Relaxed surfaces of W7KN18Si6 (C2/m)

Miller indices refer to the conventional cell with roughly a = 5.0 Å, b = 8.7 Å, c = 17.3 Å, beta = 95.5°. A slab's termination, or an adsorbate's site, needn't be the most stable one. Unless it was free, the lattice is the bulk crystal's, which may come from another functional.

A (001) slab (2 K, 36 N, 12 Si and 14 W atoms, net moment 1.7 μB), relaxed in r2SCAN:
64
Lattice="5.0022 0 0 0.0005 8.6637 0 0 0 32.7336" pbc="T T F"
K 4.151 1.443 7.725
N 4.997 0.009 10.317
N 2.509 1.444 10.334
N 4.998 2.879 10.327
N 2.503 4.327 10.333
N 0 5.776 10.339
N 2.503 7.224 10.343
Si 0.837 1.442 10.884
Si 3.332 2.897 10.889
Si 0.836 4.335 10.861
Si 3.335 5.774 10.863
Si 0.834 7.218 10.861
Si 3.335 8.656 10.889
N 3.348 0.003 12.594
N 0.83 1.434 12.59
N 3.331 2.895 12.593
N 0.843 4.326 12.579
N 3.33 5.766 12.582
N 0.826 7.235 12.58
W 1.657 5.794 13.85
W 4.159 1.462 13.863
W 1.657 2.871 13.859
W 4.19 4.333 13.855
W 4.159 7.2 13.856
W 1.688 8.662 13.859
N 0.813 1.407 15.118
N 3.314 2.927 15.117
N 0.878 4.334 15.113
N 3.312 5.737 15.112
N 0.812 7.256 15.113
N 3.379 8.662 15.118
W 0 0 16.367
W 2.501 4.332 16.367
N 1.624 0.002 17.616
N 4.191 1.408 17.621
N 1.691 2.926 17.621
N 4.125 4.33 17.621
N 1.689 5.737 17.616
N 4.19 7.257 17.616
W 3.314 0.001 18.875
W 0.844 1.464 18.878
W 3.346 2.87 18.884
W 0.812 4.331 18.878
W 3.346 5.793 18.875
W 0.844 7.202 18.871
N 1.672 5.769 20.14
N 4.173 7.23 20.144
N 1.655 8.66 20.14
N 4.177 1.429 20.154
N 1.673 2.898 20.152
N 4.16 4.338 20.154
Si 1.668 0.008 21.845
Si 1.671 5.767 21.845
Si 4.166 7.222 21.849
Si 4.169 1.446 21.872
Si 1.667 2.89 21.871
Si 4.166 4.329 21.873
N 2.5 1.439 22.391
N 0 2.888 22.395
N 2.5 4.337 22.401
N 0.005 5.785 22.407
N 2.494 7.22 22.4
N 0.005 8.654 22.417
K 0.852 7.22 25.008

A (13-3) slab (5 K, 90 N, 30 Si and 35 W atoms, net moment 5.9 μB), relaxed in r2SCAN with the first 50 atoms held:
160
Lattice="8.6637 0 0 2.9073 18.4274 0 0 0 27.3214" pbc="T T F"
N 2.898 7.773 11.513
N 5.765 7.772 11.51
N 8.661 7.767 11.497
Si 2.912 16.334 11.766
Si 5.797 16.336 11.77
Si 8.676 16.333 11.763
N 2.919 5.418 12.442
N 5.743 5.418 12.442
N 8.663 5.397 12.39
N 1.412 2.743 12.549
N 7.251 2.743 12.548
N 4.331 2.764 12.6
Si 4.326 10.255 13.225
Si 7.225 10.256 13.228
Si 10.105 10.253 13.22
N 1.432 0.388 13.477
N 4.333 0.394 13.493
N 7.229 0.389 13.48
W 2.87 7.185 13.534
W 5.792 7.186 13.534
W 8.663 7.174 13.507
N 2.902 16.388 13.531
N 5.795 16.401 13.536
N 8.688 16.398 13.528
W 4.331 4.534 13.661
K 10.117 13.748 13.661
W 2.871 1.882 13.788
W 5.792 1.883 13.787
W 8.663 1.894 13.814
N 1.433 8.679 13.841
N 4.329 8.673 13.828
N 7.23 8.68 13.844
N 2.882 11.098 13.794
N 5.775 11.095 13.786
N 8.668 11.108 13.79
Si 4.344 17.24 14.094
Si 7.243 17.241 14.097
Si 10.129 17.242 14.101
N 4.331 6.304 14.721
N 1.411 6.325 14.773
N 7.25 6.324 14.773
N 2.919 3.65 14.879
N 5.744 3.65 14.88
N 8.663 3.67 14.931
Si 2.893 11.162 15.559
Si 5.773 11.16 15.551
Si 8.658 11.161 15.556
N 2.897 1.296 15.811
N 5.764 1.295 15.808
N 8.665 1.301 15.824
N 2.941 3.757 7.802
N 5.702 3.778 7.792
K 10.126 12.578 7.906
N 4.363 1.027 8.05
Si 1.423 8.454 8.288
Si 4.3 8.371 8.497
Si 7.248 8.475 8.49
W 4.312 2.841 8.743
N 4.332 17.221 8.749
W 2.755 5.22 8.946
W 5.897 5.205 8.94
N 2.899 14.67 8.923
N 10.153 17.133 8.914
N 4.323 6.666 8.966
N 7.239 6.796 9.028
N 8.703 14.616 8.977
N 5.792 14.651 8.967
N 7.254 17.05 8.976
W 8.672 5.338 9.083
N 1.427 6.806 9.105
N 2.887 9.183 9.145
N 5.758 9.165 9.147
W 5.74 0.055 9.185
N 8.664 9.248 9.157
W 5.888 18.415 9.174
W 11.53 18.412 9.238
Si 4.35 15.387 9.281
Si 7.25 15.321 9.377
Si 10.127 15.366 9.385
N 2.939 1.785 10.148
N 4.325 4.432 10.067
N 5.737 1.808 10.191
N 8.658 1.886 10.168
N 1.467 4.465 10.235
N 7.196 4.473 10.23
Si 2.881 9.373 10.845
Si 5.769 9.364 10.859
Si 8.667 9.381 10.857
K 5.701 12.847 10.939
W 1.477 6.297 11.226
W 4.331 6.261 11.158
W 7.188 6.299 11.225
N 4.35 15.635 11.167
N 7.236 15.56 11.243
N 10.131 15.605 11.224
N 2.9 17.974 11.166
N 5.821 17.963 11.16
N 8.664 17.968 11.171
W 8.665 3.561 11.312
W 1.469 1.013 11.433
W 7.195 1.013 11.45
W 4.333 1.024 11.48
N 10.108 10.148 11.478
N 4.332 10.158 11.469
N 7.209 10.153 11.476
W 4.33 8.044 15.841
N 4.36 17.342 15.846
N 10.125 17.348 15.843
W 1.467 8.055 15.871
W 7.193 8.055 15.888
N 7.237 17.337 15.853
W 8.661 5.507 16.009
W 1.474 2.769 16.096
W 7.185 2.771 16.095
N 4.333 11.935 16.078
N 10.102 11.89 16.098
W 4.331 2.807 16.163
N 2.905 9.528 16.15
N 5.749 9.532 16.162
N 8.67 9.521 16.155
N 7.22 11.86 16.154
K 5.869 14.649 16.382
Si 2.902 18.114 16.464
Si 5.8 18.131 16.463
Si 8.689 18.122 16.476
N 1.466 4.595 17.091
N 7.196 4.603 17.087
N 2.925 7.26 17.13
N 8.668 7.182 17.153
N 5.724 7.283 17.174
N 4.337 4.636 17.254
Si 10.107 12.13 17.936
Si 4.319 12.174 17.945
Si 7.22 12.108 18.04
W 2.922 9.013 18.137
W 5.681 9.08 18.147
W 8.703 9.083 18.084
N 7.235 2.262 18.216
W 8.654 3.73 18.238
N 2.906 18.248 18.164
N 5.812 18.331 18.175
N 8.682 18.312 18.176
N 1.423 2.272 18.294
N 4.315 10.446 18.346
N 2.866 12.879 18.344
N 4.339 2.402 18.356
W 5.908 3.848 18.376
W 2.765 3.863 18.382
N 10.08 10.362 18.407
N 5.777 12.845 18.354
N 8.671 12.826 18.399
W 4.35 6.227 18.578
N 7.237 10.274 18.572
Si 1.414 0.593 18.831
Si 4.362 0.697 18.824
Si 7.239 0.614 19.034
N 4.299 8.041 19.272
K 10.108 14.917 19.415
N 2.96 5.289 19.529
N 5.721 5.311 19.519

A (100) slab (5 K, 90 N, 30 Si and 35 W atoms, net moment 3 μB), relaxed in r2SCAN:
160
Lattice="8.6642 0 0 0 17.2522 0 0 0 29.356" pbc="T T F"
W 0 15.223 7.805
W 2.903 15.287 7.866
W 5.761 15.287 7.866
Si 1.443 12.097 8.161
Si 4.332 12.093 8.158
Si 7.221 12.097 8.161
N 4.332 13.843 8.224
N 1.448 13.843 8.277
N 7.217 13.843 8.277
N 1.365 16.343 8.769
N 4.332 16.276 8.752
N 7.299 16.343 8.769
N 0 11.523 8.978
N 2.891 11.507 8.975
N 5.773 11.507 8.975
K 4.332 7.869 9.059
W 0 0.258 10.078
W 1.476 14.848 10.247
W 4.332 14.833 10.233
W 7.188 14.848 10.247
N 0 6.239 10.578
N 2.903 6.245 10.593
N 5.761 6.245 10.593
N 1.369 1.321 10.692
N 7.295 1.321 10.692
Si 0 11.791 10.689
Si 2.888 11.764 10.694
Si 5.776 11.764 10.694
N 4.332 1.272 10.803
N 0 13.505 10.888
N 2.889 13.478 10.908
N 5.775 13.478 10.908
N 1.438 3.825 11.057
N 4.332 3.821 11.083
N 7.227 3.825 11.057
Si 1.446 5.603 11.08
Si 7.219 5.603 11.08
Si 4.332 5.6 11.162
N 0 15.96 11.221
N 2.934 15.949 11.268
N 5.73 15.949 11.268
N 4.332 11.145 11.444
N 1.437 11.155 11.448
N 7.228 11.155 11.448
W 2.871 2.541 11.594
W 5.793 2.541 11.594
W 0 2.542 11.688
K 0 8.402 12.02
W 4.332 17.215 12.137
W 0 14.503 12.724
W 2.876 14.507 12.749
W 5.788 14.507 12.749
N 1.44 5.841 13.003
N 4.332 5.824 13.027
N 7.224 5.841 13.003
N 2.921 1.018 13.097
N 5.743 1.018 13.097
N 0 0.982 13.224
Si 1.446 11.441 13.187
Si 4.332 11.437 13.177
Si 7.219 11.441 13.187
N 4.332 13.149 13.384
N 1.439 13.152 13.404
N 7.225 13.152 13.404
N 0 3.483 13.52
N 2.89 3.471 13.464
N 5.775 3.471 13.464
Si 0 5.236 13.678
Si 2.874 5.21 13.665
Si 5.79 5.21 13.665
N 1.407 15.643 13.741
N 4.332 15.625 13.679
N 7.257 15.643 13.741
N 0 10.806 13.897
N 2.891 10.819 13.913
N 5.774 10.819 13.913
W 1.464 2.118 14.12
W 7.2 2.118 14.12
W 4.332 2.115 14.161
K 4.332 8.149 14.678
W 0 16.775 14.678
W 1.464 14.181 15.236
W 4.332 14.184 15.195
W 7.2 14.181 15.236
N 2.891 5.48 15.443
N 5.774 5.48 15.443
N 0 5.493 15.459
N 1.407 0.656 15.615
N 7.257 0.656 15.615
N 4.332 0.674 15.677
Si 0 11.063 15.678
Si 2.874 11.088 15.691
Si 5.79 11.088 15.691
N 0 12.815 15.836
N 2.89 12.827 15.892
N 5.775 12.827 15.892
N 1.439 3.147 15.952
N 4.332 3.149 15.972
N 7.225 3.147 15.952
N 0 15.317 16.132
Si 1.446 4.858 16.169
Si 4.332 4.861 16.179
Si 7.219 4.858 16.169
N 4.332 10.474 16.329
N 2.921 15.281 16.259
N 5.743 15.281 16.259
N 1.44 10.457 16.353
N 7.224 10.457 16.353
W 0 1.796 16.632
W 2.876 1.792 16.607
W 5.788 1.792 16.607
W 4.332 16.336 17.219
K 0 7.897 17.336
W 0 13.756 17.668
W 2.871 13.757 17.762
W 5.793 13.757 17.762
N 1.437 5.144 17.908
N 7.228 5.144 17.908
N 4.332 5.154 17.912
N 0 0.339 18.135
N 2.934 0.35 18.088
N 5.73 0.35 18.088
Si 4.332 10.699 18.194
Si 1.446 10.696 18.276
Si 7.219 10.696 18.276
N 1.438 12.474 18.299
N 4.332 12.478 18.273
N 7.227 12.474 18.299
N 2.889 2.821 18.448
N 5.775 2.821 18.448
N 0 2.794 18.468
N 4.332 15.027 18.553
Si 0 4.508 18.667
Si 2.888 4.534 18.662
Si 5.776 4.534 18.662
N 1.369 14.978 18.664
N 7.295 14.978 18.664
N 0 10.059 18.778
N 2.903 10.054 18.763
N 5.761 10.054 18.763
W 1.476 1.451 19.109
W 4.332 1.465 19.123
W 7.188 1.451 19.109
W 0 16.041 19.278
K 4.332 8.429 20.297
N 0 4.776 20.378
N 2.891 4.791 20.381
N 5.773 4.791 20.381
N 4.332 0.022 20.604
N 1.365 17.208 20.587
N 7.299 17.208 20.587
N 1.448 2.455 21.079
N 4.332 2.456 21.132
N 7.217 2.455 21.079
Si 1.443 4.201 21.195
Si 4.332 4.205 21.198
Si 7.221 4.201 21.195
W 2.903 1.012 21.49
W 5.761 1.012 21.49
W 0 1.075 21.551

A (111) slab (3 K, 54 N, 18 Si and 21 W atoms, net moment 2.4 μB), relaxed in r2SCAN:
96
Lattice="5.0022 0 0 1.6792 18.1126 0 0 0 30.3699" pbc="T T F"
N 4.206 12.877 7.786
Si 2.746 13.484 8.159
N 2.367 15.098 8.283
W 5.982 16.243 9.011
N 1.729 12.452 9.135
Si 5.055 12.933 9.209
N 2.41 17.471 9.404
N 5.054 14.574 9.85
N 4.224 1.686 10.217
W 3.453 15.826 10.195
N 4.242 11.981 10.503
W 0.63 2.907 10.677
Si 2.577 12.478 10.653
N 5.075 16.957 10.699
K 1.562 8.564 10.782
N 4.257 4.217 10.92
W 0.05 0.097 11.128
N 2.555 14.129 11.18
N 1.638 1.244 11.514
Si 4.052 5.82 11.572
W 5.869 15.3 11.647
W 3.199 2.472 11.849
N 2.473 6.324 11.85
N 1.732 11.499 11.847
Si 5.064 12.021 12.011
N 2.537 16.494 11.977
N 1.608 3.656 12.369
N 5.055 13.643 12.592
N 4.13 0.823 12.823
Si 1.63 5.323 12.873
W 3.373 14.84 12.959
N 4.971 5.79 13.148
N 4.237 11.042 13.2
W 0.8 1.956 13.31
Si 2.571 11.536 13.381
N 5.015 16.014 13.454
N 4.115 3.161 13.674
N 2.565 13.163 13.939
N 1.664 0.267 14.282
Si 4.109 4.785 14.256
W 5.911 14.366 14.357
N 2.444 5.269 14.482
W 3.302 1.494 14.622
N 1.727 10.562 14.557
Si 5.062 11.075 14.74
N 2.597 15.542 14.77
N 1.624 2.655 15.081
K 0.839 7.68 15.185
W 4.18 16.736 15.185
N 5.057 12.704 15.289
Si 1.619 4.284 15.63
N 5.763 17.93 15.6
W 3.379 13.865 15.748
N 4.954 4.797 15.813
N 4.237 10.091 15.888
W 0.77 0.993 16.013
Si 2.571 10.574 16.114
N 5.017 15.092 16.088
N 4.116 2.196 16.431
N 2.566 12.198 16.695
N 3.345 17.458 16.915
Si 4.11 3.824 16.989
W 5.881 13.404 17.06
N 2.444 4.317 17.17
N 1.71 9.57 17.222
W 3.308 0.519 17.411
Si 5.05 10.036 17.497
N 2.551 14.536 17.547
N 1.626 1.717 17.778
N 5.073 11.704 18.001
Si 1.617 3.338 18.359
N 5.823 16.978 18.393
N 4.949 3.86 18.523
N 4.208 9.036 18.52
W 3.481 12.888 18.521
W 0.812 0.059 18.723
Si 2.629 9.539 18.798
N 5.042 14.115 18.856
N 4.126 1.23 19.19
W 1.629 15.262 19.242
N 2.424 11.142 19.45
K 5.119 6.795 19.588
Si 4.104 2.881 19.717
W 6.051 12.452 19.693
N 3.285 16.515 19.671
N 2.438 3.378 19.867
N 2.457 13.673 20.153
W 4.907 17.646 20.175
N 1.627 0.785 20.52
N 5.95 16.001 20.966
Si 1.626 2.427 21.161
N 4.952 2.907 21.235
W 2.378 17.229 21.359
N 4.314 0.261 22.086
Si 3.935 1.876 22.211
N 2.475 2.482 22.584

A (11-1) slab (3 K, 54 N, 18 Si and 21 W atoms, net moment 1.7 μB), relaxed in r2SCAN:
96
Lattice="5.0022 0 0 1.6786 17.418 0 0 0 28.986" pbc="T T F"
N 2.48 5.709 7.795
N 4.311 3.407 7.917
Si 3.933 5.015 8.054
W 0.692 2.149 8.465
N 4.261 0.886 8.666
N 2.457 15.882 9.111
Si 1.627 5.379 9.184
N 4.955 5.901 9.175
K 5.551 8.848 9.317
N 2.447 13.293 9.429
W 6.051 14.598 9.387
N 1.622 3.674 9.546
W 3.222 2.385 9.698
Si 2.647 11.601 9.809
N 1.604 1.19 10.025
N 4.218 11.057 10.007
W 6.643 17.306 10.256
N 5.046 16.115 10.464
N 2.433 6.141 10.597
W 3.484 14.854 10.608
Si 4.099 5.622 10.68
N 4.121 3.912 10.928
N 5.074 13.598 10.947
W 0.807 2.685 11.217
Si 5.057 11.857 11.189
N 4.139 1.456 11.356
N 1.721 11.386 11.366
N 2.551 16.337 11.824
N 4.944 6.391 12.002
Si 1.611 5.877 12.088
W 5.881 15.14 12.129
N 2.567 13.899 12.305
N 1.627 4.181 12.406
W 3.305 2.935 12.581
Si 2.567 12.202 12.615
N 4.229 11.683 12.786
N 1.663 1.701 12.891
N 5.019 16.658 13.349
N 2.446 6.66 13.414
Si 4.11 6.12 13.51
W 3.381 15.397 13.496
N 4.11 4.433 13.811
N 5.059 14.175 13.772
W 0.769 3.189 14.037
Si 5.072 12.478 14.054
N 1.739 11.954 14.167
N 4.083 1.962 14.263
W 2.501 0.723 14.493
K 3.34 9.432 14.493
N 2.597 16.902 14.723
N 4.941 6.91 14.819
Si 1.608 6.386 14.932
W 5.912 15.675 14.949
N 1.621 4.69 15.214
N 2.57 14.431 15.175
W 3.299 3.467 15.49
Si 2.571 12.745 15.476
N 1.661 2.206 15.637
N 4.234 12.204 15.572
N 5.017 17.164 16.095
N 2.451 7.181 16.2
Si 4.113 6.663 16.371
W 3.376 15.93 16.405
N 5.054 14.683 16.58
N 4.114 4.966 16.681
W 0.8 3.725 16.857
Si 5.069 12.987 16.898
N 1.736 12.473 16.984
N 4.13 2.527 17.162
N 4.959 7.478 17.62
N 2.541 17.408 17.63
Si 1.623 7.007 17.797
W 5.873 16.179 17.769
N 1.606 5.266 18.039
N 2.56 14.953 18.058
Si 2.581 13.242 18.306
W 3.197 4.011 18.378
N 4.248 12.723 18.389
N 1.634 2.749 18.522
W 5.039 1.559 18.73
N 3.397 0.256 18.961
N 2.462 7.807 18.979
Si 4.033 7.263 19.177
W 3.458 16.479 19.288
N 5.058 15.191 19.44
W 0.629 4.266 19.599
N 4.234 5.571 19.557
K 1.129 10.016 19.669
N 1.726 12.963 19.811
Si 5.053 13.485 19.802
N 4.223 2.983 19.875
N 0.741 0.561 20.32
W 5.989 16.715 20.521
Si 2.747 13.849 20.932
N 2.369 15.458 21.069
N 4.2 13.155 21.191

A (13-1) slab (5 K, 90 N, 30 Si and 35 W atoms, net moment 3.7 μB), relaxed in r2SCAN with the first 66 atoms held:
160
Lattice="8.6637 0 0 2.9076 17.2555 0 0 0 29.3646" pbc="T T F"
W 0 0 12.193
K 1.454 8.628 12.193
W 1.461 2.588 12.787
W 4.331 2.584 12.758
W 7.203 2.587 12.787
N 2.903 11.205 12.782
N 5.796 11.216 12.789
N 8.689 11.215 12.781
N 4.32 16.075 13.128
N 10.16 16.075 13.127
N 7.239 16.081 13.183
Si 2.894 5.626 13.322
Si 5.774 5.625 13.314
Si 8.659 5.626 13.319
N 4.34 13.557 13.386
N 7.241 13.559 13.403
N 10.137 13.557 13.389
N 2.899 3.942 13.49
N 5.766 3.942 13.487
N 8.662 3.94 13.473
Si 4.345 11.873 13.553
Si 7.244 11.873 13.557
Si 10.13 11.873 13.561
N 2.919 1.423 13.748
N 5.743 1.423 13.748
N 8.664 1.418 13.692
N 1.444 6.283 14.086
N 4.336 6.294 14.094
N 7.214 6.284 14.095
W 2.908 14.915 14.117
W 5.779 14.911 14.088
W 8.7 14.912 14.088
W 4.332 0.243 14.682
K 5.786 8.871 14.682
W 8.663 2.827 15.248
W 2.871 2.83 15.277
W 5.792 2.831 15.277
N 7.235 11.448 15.271
N 4.357 11.458 15.27
N 10.127 11.459 15.279
N 5.828 16.319 15.617
N 8.652 16.319 15.617
N 2.907 16.324 15.672
Si 1.442 5.869 15.803
Si 4.327 5.869 15.808
Si 7.226 5.869 15.811
N 2.909 13.802 15.892
N 5.805 13.801 15.878
N 8.672 13.8 15.875
N 1.434 4.185 15.976
N 4.33 4.184 15.962
N 7.231 4.185 15.979
Si 2.912 12.116 16.046
Si 8.677 12.116 16.043
Si 5.797 12.117 16.05
N 1.411 1.667 16.237
N 4.332 1.661 16.181
N 7.251 1.667 16.237
N 2.882 6.527 16.584
N 5.775 6.526 16.575
N 8.668 6.538 16.583
W 4.368 15.156 16.577
W 7.24 15.158 16.606
W 10.11 15.154 16.577
W 8.663 0.487 17.172
K 10.117 9.114 17.172
W 1.4 1.961 7.9
W 4.378 2.043 7.866
W 7.229 1.987 7.899
Si 5.779 5.206 8.077
N 2.9 3.383 8.35
N 8.663 3.404 8.291
Si 2.916 5.152 8.281
Si 8.637 5.178 8.274
N 5.78 3.387 8.437
N 2.989 0.875 8.744
N 5.711 0.871 8.774
N 8.676 0.95 8.758
K 5.783 9.25 8.846
N 1.446 5.68 9.105
N 4.342 5.704 9.115
N 7.213 5.709 9.119
W 7.23 16.905 10.049
W 2.858 2.324 10.277
W 5.806 2.323 10.289
W 8.667 2.338 10.277
N 7.224 10.941 10.36
N 10.128 10.911 10.403
N 4.365 10.956 10.36
N 5.864 15.849 10.667
N 8.603 15.845 10.658
Si 1.444 5.381 10.805
Si 4.34 5.386 10.797
Si 7.213 5.396 10.802
N 2.905 15.899 10.841
Si 8.678 11.54 10.944
N 4.326 3.649 10.966
N 1.444 3.663 10.986
N 7.227 3.669 10.995
Si 2.91 11.543 10.952
Si 5.797 11.563 10.986
N 2.906 13.338 10.983
N 5.803 13.341 10.964
N 8.676 13.331 10.955
N 4.323 1.18 11.221
N 1.406 1.184 11.274
N 7.265 1.187 11.277
N 2.886 5.972 11.6
N 5.773 5.966 11.602
N 8.67 5.983 11.6
W 4.352 14.612 11.558
W 7.241 14.582 11.622
W 10.122 14.606 11.554
W 4.331 3.16 17.742
W 1.449 3.136 17.811
W 7.219 3.13 17.807
N 2.901 11.759 17.765
N 5.798 11.776 17.762
N 8.685 11.771 17.764
N 4.306 16.555 18.088
N 7.248 16.562 18.144
N 10.165 16.558 18.09
N 2.895 4.411 18.41
N 5.768 4.401 18.401
N 8.665 4.404 18.382
Si 2.893 6.202 18.42
Si 5.774 6.179 18.379
Si 8.661 6.199 18.413
N 4.344 14.073 18.37
N 7.245 14.093 18.398
N 10.127 14.079 18.379
N 8.666 1.843 18.524
Si 4.358 12.346 18.563
Si 7.231 12.357 18.568
Si 10.127 12.361 18.559
N 2.968 1.897 18.706
N 5.707 1.893 18.698
N 1.443 6.832 18.961
N 4.347 6.801 19.005
N 7.206 6.786 19.005
W 2.905 15.405 19.087
W 5.765 15.419 19.076
W 8.713 15.419 19.088
W 4.341 0.838 19.316
N 4.358 12.033 20.245
N 7.23 12.038 20.25
N 10.125 12.062 20.26
K 5.788 8.492 20.518
N 2.895 16.792 20.606
N 5.86 16.871 20.59
N 8.582 16.867 20.621
N 5.791 14.355 20.927
N 8.671 14.359 21.015
Si 2.934 12.564 21.091
Si 8.655 12.59 21.084
N 2.908 14.338 21.073
Si 5.792 12.537 21.287
W 7.193 15.699 21.499
W 4.342 15.756 21.465
W 10.171 15.782 21.465

A (101) slab (5 K, 90 N, 30 Si and 35 W atoms, net moment 6.7 μB), relaxed in r2SCAN with the first 50 atoms held:
160
Lattice="8.6642 0 0 0 18.4149 0 0 0 27.323" pbc="T T F"
N 0 14.277 11.502
N 2.896 14.269 11.52
N 5.768 14.269 11.52
Si 0 5.718 11.762
Si 2.885 5.723 11.752
Si 5.779 5.723 11.752
N 0 16.646 12.393
N 2.92 16.626 12.445
N 5.744 16.626 12.445
N 1.412 0.886 12.546
N 7.253 0.886 12.546
N 4.332 0.866 12.597
Si 1.447 11.789 13.239
Si 4.332 11.794 13.228
Si 7.218 11.789 13.239
N 1.436 3.243 13.471
N 4.332 3.236 13.489
N 7.228 3.243 13.471
N 0 5.668 13.528
N 2.893 5.661 13.517
N 5.771 5.661 13.517
W 0 14.87 13.512
W 2.871 14.861 13.54
W 5.793 14.861 13.54
K 4.332 8.305 13.662
W 4.332 17.512 13.662
W 0 1.74 13.811
W 2.871 1.749 13.783
W 5.793 1.749 13.783
N 0 10.942 13.795
N 2.893 10.949 13.806
N 5.771 10.949 13.806
N 4.332 13.374 13.834
N 1.436 13.367 13.852
N 7.228 13.367 13.852
Si 1.447 4.82 14.084
Si 4.332 4.816 14.095
Si 7.218 4.82 14.084
N 4.332 15.743 14.726
N 1.412 15.724 14.777
N 7.253 15.724 14.777
N 0 18.378 14.93
N 2.92 18.398 14.878
N 5.744 18.398 14.878
Si 0 10.891 15.561
Si 2.885 10.887 15.571
Si 5.779 10.887 15.571
N 0 2.333 15.821
N 2.896 2.34 15.803
N 5.768 2.34 15.803
K 4.332 9.387 7.798
N 2.956 18.268 7.797
N 5.709 18.268 7.797
N 4.332 2.598 8.049
Si 1.392 13.577 8.416
Si 7.272 13.577 8.416
Si 4.332 13.684 8.509
W 4.332 0.79 8.752
N 1.417 4.892 8.828
N 7.247 4.892 8.828
N 0 7.386 8.921
W 2.759 16.833 8.945
W 5.905 16.833 8.945
N 4.332 5.006 8.98
N 2.898 7.428 8.953
N 5.766 7.428 8.953
N 4.332 15.38 8.972
N 2.891 12.872 9.142
N 5.773 12.872 9.142
N 1.424 15.239 9.071
N 7.24 15.239 9.071
W 0 16.704 9.086
W 0 3.643 9.227
W 2.949 3.599 9.176
W 5.715 3.599 9.176
N 0 12.787 9.19
Si 1.451 6.685 9.29
Si 7.213 6.685 9.29
Si 4.332 6.721 9.42
N 4.332 17.609 10.073
N 0 1.738 10.165
N 2.933 1.826 10.168
N 5.731 1.826 10.168
N 1.467 17.573 10.236
N 7.197 17.573 10.236
K 0 9.232 10.833
Si 0 12.675 10.887
Si 2.888 12.666 10.857
Si 5.776 12.666 10.857
N 0 4.078 11.155
N 2.91 4.089 11.159
N 5.755 4.089 11.159
N 1.439 6.431 11.17
N 7.226 6.431 11.17
W 1.476 15.745 11.232
W 7.188 15.745 11.232
W 4.332 15.78 11.163
W 0 0.071 11.312
N 4.332 6.496 11.257
W 1.47 2.614 11.435
W 7.194 2.614 11.435
W 4.332 2.603 11.476
N 1.444 11.888 11.488
N 4.332 11.896 11.475
N 7.22 11.888 11.488
N 1.444 4.722 15.835
N 4.332 4.714 15.848
N 7.22 4.722 15.835
W 4.332 14.006 15.847
W 1.47 13.996 15.888
W 7.194 13.996 15.888
W 0 16.539 16.011
W 1.476 0.864 16.091
W 7.188 0.864 16.091
N 4.332 10.113 16.066
W 4.332 0.829 16.16
N 1.439 10.178 16.153
N 7.226 10.178 16.153
N 0 12.532 16.168
N 2.91 12.521 16.164
N 5.755 12.521 16.164
Si 0 3.934 16.436
Si 2.888 3.943 16.466
Si 5.776 3.943 16.466
K 0 7.378 16.49
N 1.467 17.451 17.087
N 7.197 17.451 17.087
N 2.933 14.784 17.155
N 5.731 14.784 17.155
N 0 14.872 17.158
N 4.332 17.416 17.25
Si 4.332 9.889 17.903
Si 1.451 9.925 18.034
Si 7.213 9.925 18.034
N 0 3.822 18.133
W 0 12.966 18.096
W 2.949 13.011 18.147
W 5.715 13.011 18.147
N 2.891 3.738 18.181
N 5.773 3.738 18.181
W 0 18.32 18.237
N 1.424 1.371 18.252
N 7.24 1.371 18.252
N 4.332 11.604 18.343
N 4.332 1.23 18.351
N 0 9.224 18.402
N 2.898 9.182 18.37
N 5.766 9.182 18.37
W 2.759 18.191 18.378
W 5.905 18.191 18.378
N 1.417 11.718 18.495
N 7.247 11.718 18.495
W 4.332 15.82 18.571
Si 4.332 2.925 18.814
Si 1.392 3.033 18.907
Si 7.272 3.033 18.907
N 4.332 14.012 19.274
K 4.332 7.222 19.525
N 2.956 16.757 19.526
N 5.709 16.757 19.526
